Relaxed point defects in Fe3Co (Fm-3m)

Each is one defect in a periodic cell, named by the atoms that it adds and removes. Nearby atoms may have rearranged, and its site needn't be the most stable one. Unless it was free, the lattice is the bulk crystal's, which may come from another functional.

One interstitial B atom (BCo16Fe48, net moment 157.1 μB), relaxed in r2SCAN with the lattice free:
65
Lattice="5.7662 -5.6776 -5.6776 5.7662 5.6777 5.6777 5.7662 -5.6788 5.6788" pbc="T T T"
Co 5.769 -5.667 -2.853
Fe 5.769 -2.866 -2.851
Fe 10.071 -7.115 -1.42
Fe 7.21 -4.265 -1.419
Fe 4.35 -1.446 -1.416
Fe 7.188 -1.446 -1.416
Fe 5.769 -5.664 0.014
Co 8.652 -5.683 0
Co 5.769 -2.863 0.016
Fe 8.652 -2.845 0.001
Co 2.957 -0.037 0.031
Fe 5.769 -0.027 0.021
Co 8.581 -0.037 0.031
Fe 7.2 -7.087 1.438
Fe 10.104 -7.122 1.404
Fe 7.233 -4.263 1.432
Fe 10.116 -4.263 1.401
Fe 4.336 -1.45 1.444
Fe 7.202 -1.45 1.444
Fe 1.435 -1.402 1.396
Fe 10.102 -1.402 1.396
Fe 4.35 1.41 1.44
Fe 7.188 1.41 1.44
Co 5.769 -5.681 2.844
Fe 8.724 -5.714 2.812
Co 11.535 -5.702 2.823
Fe 14.346 -5.714 2.812
Co 8.723 -2.815 2.809
Fe 11.535 -2.826 2.82
Co 14.347 -2.815 2.809
Fe 2.886 -0.007 2.839
Fe 8.652 -0.007 2.839
Co 2.886 2.831 2.841
Co 8.652 2.831 2.841
Fe 5.769 -2.872 2.866
Co 5.769 -0.022 2.857
Fe 5.769 2.845 2.86
Fe 7.233 -7.094 4.262
Fe 15.837 -7.094 4.262
B 5.769 -4.266 4.26
Fe 7.607 -4.266 4.26
Fe 10.164 -4.266 4.26
Fe 12.906 -4.266 4.26
Fe 15.464 -4.266 4.26
Fe 7.233 -1.438 4.257
Fe 10.116 -1.407 4.257
Fe 12.954 -1.407 4.257
Fe 4.327 1.412 4.259
Fe 7.21 1.412 4.259
Fe 10.093 1.412 4.259
Fe 5.769 -5.659 5.653
Co 5.769 -2.85 5.675
Fe 8.724 -2.818 5.708
Co 11.535 -2.829 5.696
Fe 14.346 -2.818 5.708
Fe 5.769 -0.02 5.658
Co 8.652 -0.006 5.677
Co 5.769 2.847 5.661
Fe 8.652 2.832 5.679
Fe 7.233 -4.268 7.088
Fe 15.837 -4.268 7.088
Fe 7.2 -1.444 7.081
Fe 10.104 -1.41 7.116
Fe 7.188 1.415 7.078
Fe 10.071 1.414 7.109
